Relaxed structures from a DFT study of an O vacancy near the interface of monoclinic HfO2(001) on amorphous SiO2

They can include metastable forms and reference structures, such as a clean host or a free molecule. Learned potentials proposed many of the starting structures, and made any amorphous part.

A reaction's end (HHf50O177Si39, net moment 1 μB), relaxed in r2SCAN:
267
Lattice="11.4649 0 0 0.1224 11.5557 0 0 0 26.6217" pbc="T T T"
O 10.488 1.847 0.111
O 0.522 4.088 0.058
O 2.879 8.647 0.093
O 7.937 8.84 0.112
O 3.445 11.329 0.084
O 1.167 6.737 0.212
O 6.163 4.168 0.296
O 2.781 2.304 0.507
O 9.64 5.318 0.522
O 0.588 9.32 0.511
O 7.454 0.265 0.622
Hf 5.682 11.415 0.679
O 5.456 7.021 0.77
Hf 3.544 6.789 0.971
Hf 9.997 9.027 0.982
Hf 0.781 2.244 1.223
Hf 7.764 4.504 1.243
Hf 9.126 0.795 1.407
Hf 4.733 3.201 1.372
Hf 2.409 10.109 1.549
Hf 0.133 5.593 1.586
Hf 6.827 8.001 1.683
O 1.192 0.323 1.773
O 8.315 2.7 1.81
O 3.617 4.902 1.751
O 5.861 9.744 1.89
O 10.639 7.369 2.01
O 5.479 1.46 2.352
O 10.137 10.701 2.41
O 0.92 3.786 2.544
O 7.755 6.179 2.466
O 3.297 8.371 2.572
O 10.82 1.761 2.743
O 8.62 8.683 2.734
O 6.301 4.037 2.819
O 1.691 6.288 2.816
O 3.862 10.982 2.775
O 3.556 2.867 3.23
O 10.331 5.13 3.233
O 8.147 0.572 3.289
O 1.252 9.748 3.275
O 5.9 7.601 3.505
Hf 0.22 0.017 3.658
Hf 7.154 2.313 3.684
Hf 2.634 4.633 3.696
Hf 9.506 6.987 3.72
Hf 4.847 9.37 3.75
Hf 3.983 1.069 4.024
Hf 1.783 7.947 4.133
Hf 8.68 10.319 4.107
Hf 10.873 3.367 4.156
Hf 6.331 5.705 4.172
O 1.946 0.805 4.402
O 8.866 3.052 4.507
O 4.333 5.42 4.466
O 6.668 10.048 4.462
O 11.239 7.565 4.58
O 5.877 1.333 5.029
O 1.322 3.653 5.095
O 8.235 5.947 5.118
O 10.564 10.565 5.062
O 3.659 8.267 5.16
O 11.158 1.484 5.337
O 6.613 3.801 5.378
O 2.076 6.099 5.414
O 8.969 8.407 5.394
O 4.385 10.741 5.352
O 3.607 2.053 5.904
O 1.378 8.988 5.928
O 8.294 11.323 5.936
O 10.513 4.407 5.961
O 5.975 6.611 6.058
Hf 1.603 1.752 6.28
Hf 8.493 4.073 6.344
Hf 6.293 10.982 6.3
Hf 3.942 6.382 6.376
Hf 10.87 8.64 6.36
Hf 9.921 0.43 6.723
Hf 5.331 2.765 6.707
Hf 0.787 5.09 6.783
Hf 7.718 7.366 6.797
Hf 3.123 9.669 6.75
O 2.144 11.456 7.035
O 8.997 2.254 7.138
O 4.365 4.544 7.111
O 6.747 9.155 7.112
O 11.353 6.893 7.266
O 6.23 1.067 7.655
O 1.661 3.377 7.696
O 10.901 10.289 7.672
O 8.598 5.673 7.766
O 4.024 7.977 7.767
O 0.115 1.309 7.937
O 4.797 10.538 7.94
O 7.036 3.645 7.976
O 2.458 5.943 8.04
O 9.375 8.209 8.081
O 8.852 0.094 8.547
O 4.303 2.455 8.535
O 2.02 9.316 8.525
O 11.173 4.747 8.624
O 6.692 7.067 8.678
Hf 7.925 1.892 8.904
Hf 5.697 8.839 8.948
Hf 1.103 11.133 8.88
Hf 3.341 4.231 8.961
Hf 10.276 6.552 9.105
Hf 4.713 0.622 9.29
Hf 0.178 2.92 9.349
Hf 7.143 5.233 9.404
Hf 9.41 9.848 9.407
Hf 2.514 7.57 9.463
O 2.712 0.289 9.647
O 5.13 4.941 9.797
O 7.426 9.536 9.769
O 9.651 2.434 9.892
O 0.549 7.134 10.004
O 6.615 0.86 10.25
O 2.032 3.206 10.275
O 11.294 10.176 10.274
O 8.998 5.426 10.391
O 4.453 7.769 10.376
O 0.469 1.064 10.508
O 7.355 3.335 10.515
O 5.174 10.246 10.533
O 2.867 5.617 10.62
O 9.754 7.972 10.827
O 4.33 1.635 11.058
O 2.146 8.826 11.141
O 11.256 3.892 11.235
O 8.987 10.956 11.184
Hf 2.316 1.196 11.549
O 6.766 6.162 11.489
Hf 9.217 3.675 11.584
Hf 4.768 5.926 11.585
Hf 7.071 10.48 11.644
Hf 10.624 0.15 11.79
Hf 6.137 2.221 11.777
Hf 0.194 8.298 11.813
Hf 3.912 9.432 11.917
Hf 1.554 4.593 11.984
O 3.085 11.111 12.256
O 5.058 3.927 12.398
Hf 8.437 7.056 12.406
O 7.529 8.786 12.441
O 1.524 6.822 12.572
O 9.645 1.761 12.792
O 2.559 2.908 12.806
O 11.038 9.99 12.833
O 7.234 0.702 12.873
O 0.78 0.514 13.032
O 7.611 3.129 13.042
O 4.073 7.612 12.974
O 9.408 4.999 13.073
O 5.427 10.563 13.141
O 3.333 5.279 13.247
O 10.55 7.131 13.274
O 4.868 1.756 13.535
Si 4 3.273 13.491
Si 8.241 1.76 13.647
O 0.508 4.766 13.645
Si 2.792 6.78 13.579
Si 10.646 5.598 13.962
O 1.536 9.466 14.073
Si 4.941 0.203 14.189
Si 0.462 10.887 14.176
O 8.015 6.843 14.358
H 10.551 11.478 14.528
O 3.639 11.544 14.863
O 3.903 3.544 15.042
O 2.454 7.21 15.09
O 8.135 1.68 15.265
O 5.992 0.283 15.41
Si 1.793 8.647 15.47
O 10.474 5.375 15.562
O 1.183 11.475 15.605
Si 8.17 7.43 15.835
O 9.168 8.723 15.771
Si 10.558 9.469 16.068
Si 2.686 11.15 16.09
Si 6.82 1.392 16.233
O 0.363 8.443 16.191
O 6.726 7.842 16.402
O 2.782 9.545 16.378
O 5.965 2.76 16.478
Si 4.562 3.591 16.499
O 4.727 5.162 16.82
O 8.749 6.452 17.022
Si 10.144 5.645 17.126
O 3.062 0.351 17.411
O 10.391 10.322 17.422
O 3.454 2.976 17.491
O 4.486 7.708 17.617
O 7.175 0.759 17.675
Si 5.996 8.312 17.749
O 11.342 6.527 17.766
O 6.238 9.901 17.822
Si 4.077 6.164 17.92
O 2.478 6.003 18.019
O 10.029 4.396 18.195
Si 2.952 1.685 18.307
Si 7.029 11.037 18.663
O 1.414 1.834 18.755
Si 1.093 6.293 18.8
Si 10.104 10.535 18.994
O 6.551 7.704 19.163
O 8.493 10.594 19.222
O 4.794 5.728 19.306
O 10.738 0.327 19.442
O 3.952 1.562 19.55
Si 10.678 4.26 19.712
O 0.644 5.033 19.716
O 1.303 7.605 19.701
Si 0.346 1.434 19.907
O 10.757 9.323 19.856
O 6.021 11.339 19.89
Si 6.033 6.455 20.047
O 10.928 2.747 20.188
O 7.272 5.456 20.279
O 1.823 10.046 20.449
Si 0.708 8.856 20.5
Si 4.813 0.73 20.62
O 9.717 4.892 20.854
O 1.192 0.923 21.21
O 5.75 1.757 21.428
Si 8.252 5.024 21.492
O 5.431 6.86 21.507
O 3.818 11.487 21.519
Si 2.217 11.165 21.572
O 5.167 4.224 21.982
O 7.691 3.597 22.086
O 0.49 8.465 22.062
Si 6.188 3.01 22.321
Si 5.003 5.726 22.58
O 8.245 6.193 22.644
O 1.751 10.549 23.02
O 3.516 5.86 23.135
Si 0.744 9.308 23.417
O 6.027 2.454 23.845
O 5.983 5.833 23.865
Si 7.381 6.604 23.971
O 10.794 9.823 23.98
O 7.108 8.168 24.25
O 10.114 0.707 24.337
O 11.21 2.995 24.42
O 1.713 4.649 24.373
O 8.283 10.405 24.502
O 3.515 1.435 24.578
Si 3.213 5.173 24.579
O 1.331 8.371 24.595
O 10.726 5.523 24.756
Si 9.807 10.769 24.815
Si 4.802 2.425 24.879
O 4.152 3.893 24.933
Si 0.325 4.361 25.068
Si 11.079 1.619 25.209
O 8.156 6.027 25.277
Si 7.271 9.409 25.295
O 1.117 1.077 25.667
O 3.44 6.211 25.737
O 5.941 10.2 25.717
Si 9.688 6.229 25.768
Si 2.752 1.098 25.972
O 10.137 7.74 26.005
Si 1.379 8.217 26.197
O 5.223 1.832 26.35
O 9.97 10.777 26.435

A reaction's end (HHf50O177Si39, net moment 1 μB), relaxed in r2SCAN:
267
Lattice="11.4649 0 0 0.1224 11.5557 0 0 0 26.6217" pbc="T T T"
O 10.469 1.852 0.119
O 0.507 4.089 0.069
O 2.874 8.642 0.123
O 7.923 8.848 0.13
O 3.433 11.329 0.104
O 1.15 6.739 0.225
O 6.141 4.165 0.303
O 2.769 2.307 0.513
O 9.627 5.32 0.54
O 0.58 9.321 0.528
O 7.446 0.273 0.612
Hf 5.675 11.422 0.678
O 5.44 7.021 0.793
Hf 3.529 6.785 1.003
Hf 9.985 9.029 0.996
Hf 0.764 2.244 1.234
Hf 7.741 4.509 1.253
Hf 9.109 0.802 1.413
Hf 4.712 3.195 1.372
Hf 0.117 5.595 1.6
Hf 2.397 10.108 1.575
Hf 6.807 8.011 1.701
O 1.183 0.328 1.792
O 8.298 2.706 1.817
O 3.605 4.894 1.774
O 5.838 9.755 1.902
O 10.626 7.373 2.025
O 5.458 1.459 2.345
O 10.118 10.706 2.417
O 7.736 6.184 2.477
O 0.903 3.786 2.554
O 3.28 8.371 2.602
O 10.8 1.762 2.744
O 8.604 8.685 2.746
O 6.284 4.039 2.828
O 1.68 6.288 2.828
O 3.837 10.977 2.812
O 3.535 2.86 3.242
O 10.314 5.132 3.244
O 8.118 0.571 3.285
O 1.225 9.746 3.287
O 5.88 7.603 3.521
Hf 0.195 0.016 3.669
Hf 7.132 2.315 3.692
Hf 2.618 4.629 3.711
Hf 9.489 6.989 3.734
Hf 4.826 9.371 3.778
Hf 3.96 1.068 4.045
Hf 8.657 10.324 4.115
Hf 10.853 3.367 4.163
Hf 6.315 5.707 4.186
Hf 1.762 7.949 4.156
O 1.924 0.79 4.428
O 8.844 3.051 4.516
O 4.317 5.418 4.483
O 6.647 10.04 4.482
O 11.219 7.563 4.602
O 5.852 1.335 5.037
O 1.301 3.649 5.105
O 8.217 5.948 5.127
O 10.537 10.566 5.075
O 3.64 8.265 5.191
O 11.128 1.482 5.327
O 6.59 3.797 5.389
O 2.06 6.098 5.425
O 8.948 8.411 5.408
O 4.371 10.738 5.388
O 3.582 2.05 5.925
O 1.355 9.001 5.94
O 8.263 11.345 5.921
O 10.492 4.41 5.964
O 5.962 6.609 6.079
Hf 1.573 1.74 6.293
Hf 8.471 4.078 6.349
Hf 6.279 10.972 6.325
Hf 3.93 6.38 6.389
Hf 10.844 8.644 6.382
Hf 9.885 0.441 6.73
Hf 5.309 2.755 6.72
Hf 0.767 5.09 6.787
Hf 7.704 7.379 6.819
Hf 3.097 9.666 6.787
O 4.347 4.533 7.122
O 6.73 9.155 7.143
O 2.131 11.458 7.081
O 8.979 2.269 7.157
O 11.341 6.894 7.279
O 6.193 1.065 7.672
O 1.642 3.376 7.705
O 10.873 10.307 7.687
O 8.585 5.679 7.772
O 4.018 7.964 7.802
O 0.073 1.322 7.899
O 7.013 3.646 7.983
O 2.446 5.935 8.044
O 4.786 10.518 7.984
O 9.372 8.228 8.1
O 8.742 0.088 8.515
O 1.984 9.281 8.531
O 4.279 2.434 8.574
O 11.141 4.744 8.616
O 6.694 7.07 8.711
Hf 7.889 1.882 8.91
Hf 1.026 11.105 8.893
Hf 3.333 4.226 8.958
Hf 5.692 8.836 9.002
Hf 10.247 6.554 9.105
Hf 4.698 0.588 9.319
Hf 0.133 2.914 9.319
Hf 7.137 5.22 9.407
Hf 2.536 7.559 9.461
Hf 9.423 9.908 9.454
O 2.714 0.211 9.703
O 5.122 4.933 9.791
O 7.393 9.576 9.804
O 9.63 2.382 9.924
O 0.554 7.081 10.017
O 6.605 0.831 10.292
O 2.014 3.182 10.272
O 11.367 9.954 10.34
O 0.49 1.069 10.396
O 8.997 5.369 10.37
O 4.461 7.743 10.421
O 7.33 3.316 10.534
O 2.865 5.587 10.627
O 5.097 10.215 10.625
O 9.717 7.912 10.847
O 4.326 1.57 11.116
O 2.184 8.794 11.133
O 11.246 3.864 11.233
O 9.008 10.81 11.335
Hf 2.288 1.322 11.432
O 6.774 6.13 11.498
Hf 9.206 3.663 11.588
Hf 4.776 5.91 11.58
Hf 10.634 0.164 11.688
Hf 0.187 8.259 11.731
Hf 7.032 10.462 11.68
Hf 6.133 2.205 11.817
Hf 1.524 4.605 11.989
Hf 3.853 9.374 12.042
O 5.082 3.928 12.409
Hf 8.408 7.054 12.435
O 7.426 8.749 12.477
O 2.796 11.091 12.464
O 1.543 6.801 12.575
O 9.645 1.679 12.818
O 2.576 2.954 12.785
O 11.551 10.117 12.834
O 7.21 0.685 12.919
O 0.797 0.855 12.855
O 4.109 7.538 12.999
O 7.635 3.105 13.056
O 9.389 5.022 13.066
O 5.331 10.617 13.162
O 3.333 5.239 13.273
O 10.534 7.163 13.256
Si 3.986 3.354 13.511
Si 1.428 10.911 13.484
O 4.848 1.785 13.593
O 0.476 4.785 13.644
Si 2.791 6.745 13.609
Si 8.255 1.733 13.668
O 2.176 9.308 13.872
Si 10.624 5.635 13.958
Si 4.989 0.251 14.255
O 8.036 6.871 14.406
H 10.251 10.724 15.018
O 3.917 3.583 15.074
O 2.412 7.13 15.136
O 1.293 11.334 15.09
O 3.782 11.522 15.08
O 8.2 1.701 15.293
Si 1.811 8.637 15.338
O 6.101 0.302 15.416
O 10.462 5.423 15.559
O 0.225 8.657 15.599
Si 8.141 7.442 15.896
O 9.065 8.773 15.916
Si 10.421 9.628 15.968
Si 2.583 11.117 16.052
Si 6.881 1.428 16.26
O 6.676 7.806 16.448
O 2.586 9.532 16.445
O 6.014 2.795 16.47
Si 4.601 3.609 16.519
O 4.745 5.176 16.876
Si 10.164 5.705 17.125
O 8.739 6.457 17.064
O 2.529 0.43 17.37
O 10.643 10.245 17.446
O 3.518 2.936 17.498
O 4.457 7.752 17.65
O 7.189 0.802 17.717
O 11.379 6.632 17.698
Si 5.976 8.345 17.784
O 6.265 9.934 17.834
Si 4.068 6.196 17.946
O 2.473 6.008 18.025
O 10.078 4.46 18.201
Si 2.898 1.692 18.295
Si 7.102 11.045 18.678
Si 1.091 6.362 18.785
O 1.498 2.093 18.963
Si 10.23 10.577 18.968
O 8.608 10.618 19.122
O 6.515 7.766 19.213
O 4.028 1.258 19.336
O 10.842 0.408 19.367
O 4.76 5.787 19.351
Si 10.671 4.322 19.738
O 0.608 5.143 19.737
O 1.334 7.683 19.665
O 10.818 9.424 19.945
Si 0.372 1.525 19.979
O 6.171 11.294 19.987
Si 6 6.51 20.092
O 10.904 2.811 20.252
O 7.237 5.507 20.301
Si 0.774 8.908 20.527
O 1.9 10.086 20.484
Si 4.866 0.682 20.576
O 9.681 4.945 20.857
O 1.184 0.942 21.275
O 5.695 1.863 21.284
Si 8.219 5.056 21.505
O 3.857 11.546 21.547
O 5.409 6.911 21.556
Si 2.256 11.206 21.615
O 5.126 4.274 21.984
O 7.649 3.623 22.075
O 0.573 8.476 22.078
Si 6.136 3.041 22.274
Si 4.974 5.763 22.613
O 8.222 6.204 22.673
O 1.794 10.571 23.058
O 3.49 5.9 23.17
Si 0.783 9.325 23.438
O 5.955 2.41 23.768
O 5.961 5.836 23.894
Si 7.359 6.606 24.001
O 10.82 9.833 23.977
O 10.104 0.705 24.343
O 7.086 8.168 24.273
O 11.199 2.994 24.43
O 1.692 4.654 24.383
O 8.295 10.385 24.503
O 3.474 1.422 24.58
Si 3.193 5.173 24.597
O 1.347 8.381 24.62
O 10.702 5.52 24.769
Si 9.815 10.76 24.819
Si 4.769 2.409 24.852
O 4.135 3.884 24.905
Si 0.307 4.362 25.081
Si 11.063 1.619 25.22
O 8.135 6.026 25.305
Si 7.267 9.414 25.308
O 1.097 1.074 25.69
O 5.938 10.212 25.716
O 3.428 6.182 25.778
Si 9.672 6.231 25.787
Si 2.734 1.094 25.986
O 10.12 7.743 26.016
Si 1.375 8.219 26.22
O 5.208 1.831 26.325
O 9.97 10.772 26.439

A reaction's end (HHf50O177Si39, net moment 1 μB), relaxed in r2SCAN:
267
Lattice="11.4649 0 0 0.1224 11.5557 0 0 0 26.6217" pbc="T T T"
O 0.534 4.087 0.043
O 10.486 1.845 0.098
O 2.869 8.649 0.069
O 7.934 8.856 0.121
O 3.441 11.323 0.084
O 1.164 6.737 0.189
O 6.129 4.171 0.294
O 2.768 2.297 0.506
O 9.647 5.295 0.545
O 0.579 9.313 0.491
O 7.444 0.263 0.618
Hf 5.669 11.415 0.686
O 5.453 7.024 0.751
Hf 3.541 6.789 0.936
Hf 9.99 9.024 0.974
Hf 0.772 2.239 1.217
Hf 7.74 4.502 1.229
Hf 9.115 0.796 1.397
Hf 4.711 3.2 1.38
Hf 2.394 10.1 1.537
Hf 0.129 5.59 1.579
O 3.595 4.907 1.741
Hf 6.817 7.998 1.68
O 1.179 0.316 1.769
O 8.296 2.697 1.798
O 5.847 9.738 1.888
O 10.629 7.364 2.002
O 5.462 1.453 2.357
O 10.122 10.696 2.398
O 0.906 3.779 2.537
O 7.741 6.171 2.458
O 3.28 8.362 2.553
O 10.806 1.753 2.739
O 8.609 8.675 2.729
O 6.285 4.031 2.815
O 1.668 6.283 2.818
O 3.845 10.974 2.771
O 3.538 2.863 3.231
O 10.329 5.126 3.237
O 8.135 0.566 3.283
O 1.236 9.74 3.267
O 5.88 7.589 3.495
Hf 0.205 0.008 3.653
Hf 7.135 2.303 3.68
Hf 2.611 4.628 3.695
Hf 9.49 6.976 3.713
Hf 4.824 9.359 3.742
Hf 3.965 1.06 4.024
Hf 1.761 7.939 4.125
Hf 8.662 10.31 4.098
Hf 10.853 3.36 4.153
Hf 6.312 5.696 4.17
O 1.927 0.796 4.402
O 8.847 3.046 4.5
O 4.314 5.404 4.466
O 6.647 10.037 4.453
O 11.219 7.562 4.571
O 5.858 1.322 5.027
O 1.303 3.641 5.096
O 8.215 5.934 5.115
O 10.544 10.555 5.052
O 3.636 8.255 5.152
O 11.141 1.472 5.345
O 4.363 10.729 5.346
O 6.592 3.789 5.379
O 2.054 6.083 5.412
O 8.944 8.392 5.386
O 3.587 2.039 5.907
O 1.354 8.97 5.926
O 8.274 11.3 5.932
O 10.489 4.386 5.962
O 5.95 6.596 6.055
Hf 1.584 1.735 6.287
Hf 8.472 4.058 6.344
Hf 6.273 10.959 6.292
Hf 3.918 6.365 6.373
Hf 10.843 8.621 6.355
Hf 9.9 0.413 6.719
Hf 5.311 2.754 6.707
Hf 3.095 9.656 6.744
Hf 0.766 5.066 6.784
Hf 7.693 7.352 6.794
O 2.111 11.438 7.034
O 8.962 2.232 7.126
O 4.348 4.534 7.121
O 6.707 9.128 7.105
O 11.31 6.861 7.247
O 6.204 1.047 7.649
O 1.642 3.353 7.703
O 10.877 10.273 7.665
O 8.567 5.655 7.769
O 3.994 7.958 7.765
O 4.771 10.519 7.93
O 0.089 1.285 7.969
O 7.01 3.627 7.987
O 2.433 5.922 8.039
O 9.342 8.195 8.06
O 8.821 0.077 8.537
O 4.285 2.442 8.539
O 2 9.303 8.523
O 11.147 4.71 8.622
O 6.66 7.043 8.689
Hf 7.905 1.873 8.902
Hf 5.65 8.809 8.95
Hf 1.073 11.108 8.893
Hf 3.316 4.217 8.965
Hf 10.226 6.516 9.086
Hf 4.708 0.597 9.262
Hf 0.148 2.898 9.37
Hf 7.103 5.209 9.426
Hf 9.369 9.831 9.392
Hf 2.477 7.55 9.464
O 2.696 0.289 9.625
O 7.373 9.538 9.744
O 5.091 4.912 9.833
O 9.628 2.44 9.862
O 0.513 7.091 9.956
O 6.585 0.836 10.245
O 11.257 10.127 10.248
O 2.014 3.187 10.288
O 8.963 5.377 10.397
O 4.413 7.743 10.393
O 7.325 3.297 10.528
O 5.101 10.233 10.526
O 0.458 1.001 10.598
O 2.824 5.604 10.629
O 9.681 7.918 10.772
O 4.313 1.609 11.049
O 2.088 8.812 11.129
O 8.953 10.926 11.179
O 11.237 3.87 11.252
Hf 2.341 1.228 11.488
O 6.719 6.116 11.522
Hf 9.2 3.623 11.588
Hf 4.713 5.922 11.612
Hf 7.03 10.449 11.622
Hf 6.118 2.195 11.784
Hf 0.111 8.235 11.765
Hf 3.819 9.464 11.924
Hf 10.751 11.528 11.871
Hf 1.532 4.59 12.021
O 2.908 11.13 12.311
O 5.001 3.869 12.434
Hf 8.405 7.032 12.405
O 7.473 8.748 12.403
O 1.471 6.836 12.597
O 9.601 1.662 12.766
O 2.521 2.881 12.829
O 10.945 9.806 12.792
O 7.179 0.657 12.872
O 4.003 7.677 13.001
O 7.575 3.071 13.055
O 9.341 4.921 13.098
O 5.372 10.533 13.104
O 10.498 7.04 13.202
O 0.496 0.51 13.35
O 3.301 5.334 13.258
Si 3.978 3.162 13.516
O 4.795 1.655 13.566
Si 8.219 1.698 13.629
Si 2.735 6.823 13.606
O 0.468 4.739 13.662
Si 10.582 5.543 13.96
Si 4.961 0.112 14.23
O 1.626 9.619 14.244
O 8.117 6.928 14.386
Si 0.615 10.969 14.542
O 3.873 3.517 15.045
O 3.752 11.296 15.01
O 2.365 7.246 15.122
O 8.194 1.605 15.249
O 6.07 0.225 15.39
O 9.133 9.102 15.473
O 10.394 5.323 15.558
Si 1.719 8.667 15.579
Si 8.341 7.699 15.772
O 1.265 0.112 15.854
Si 10.542 9.787 15.904
O 0.197 8.574 16.113
Si 6.871 1.353 16.213
Si 2.827 11.084 16.305
H 10.937 2.329 16.381
O 6.014 2.73 16.377
O 6.891 7.932 16.427
Si 4.62 3.565 16.463
O 2.668 9.486 16.619
O 4.821 5.135 16.757
O 9.138 6.937 16.995
Si 10.306 5.826 17.096
O 10.301 10.475 17.354
O 3.562 2.944 17.499
O 0.262 6.448 17.547
O 3.338 0.292 17.57
O 4.655 7.67 17.626
O 7.192 0.783 17.685
Si 6.139 8.327 17.781
Si 4.282 6.119 17.928
O 6.283 9.924 17.876
O 2.712 5.948 18.179
O 10.022 4.704 18.279
Si 3.086 1.681 18.368
O 1.52 1.777 18.717
Si 7.058 11.078 18.701
Si 1.274 6.317 18.789
Si 10.124 10.608 18.946
O 5.091 5.637 19.24
O 6.71 7.722 19.192
O 8.524 10.662 19.27
O 10.776 0.381 19.426
O 1.383 7.692 19.617
O 4.021 1.696 19.669
Si 10.739 4.386 19.735
O 10.816 9.371 19.746
O 0.702 5.156 19.759
Si 0.402 1.482 19.856
O 6.029 11.384 19.907
O 11.013 2.83 20.034
Si 6.21 6.453 20.061
O 7.461 5.497 20.359
Si 0.753 8.919 20.431
O 1.852 10.124 20.424
Si 4.86 0.775 20.687
O 9.851 4.878 21.002
O 1.211 0.995 21.198
O 5.849 1.726 21.526
O 5.492 6.838 21.476
O 3.832 11.534 21.549
Si 8.373 5.028 21.605
Si 2.224 11.228 21.569
O 5.24 4.209 21.968
O 0.508 8.515 21.992
O 7.767 3.606 22.17
Si 6.26 3.017 22.378
Si 5.043 5.711 22.551
O 8.321 6.189 22.759
O 1.732 10.59 23.001
O 3.545 5.837 23.083
Si 0.736 9.33 23.374
O 6.058 2.501 23.911
O 5.992 5.826 23.859
O 10.775 9.82 23.94
Si 7.381 6.597 24.032
O 10.115 0.706 24.325
O 1.685 4.724 24.343
O 7.101 8.161 24.283
O 11.248 2.982 24.406
Si 3.206 5.191 24.54
O 8.274 10.407 24.496
O 3.525 1.43 24.58
O 1.316 8.39 24.562
O 10.672 5.486 24.759
Si 9.803 10.766 24.796
Si 4.796 2.44 24.896
O 4.108 3.892 24.92
Si 0.322 4.365 25.057
Si 11.087 1.612 25.198
Si 7.265 9.42 25.305
O 8.109 6.016 25.37
O 1.118 1.058 25.661
O 3.45 6.236 25.691
O 5.933 10.208 25.719
Si 9.669 6.208 25.794
Si 2.751 1.091 25.969
O 10.121 7.721 26.003
Si 1.37 8.217 26.166
O 5.203 1.837 26.367
O 9.969 10.77 26.416
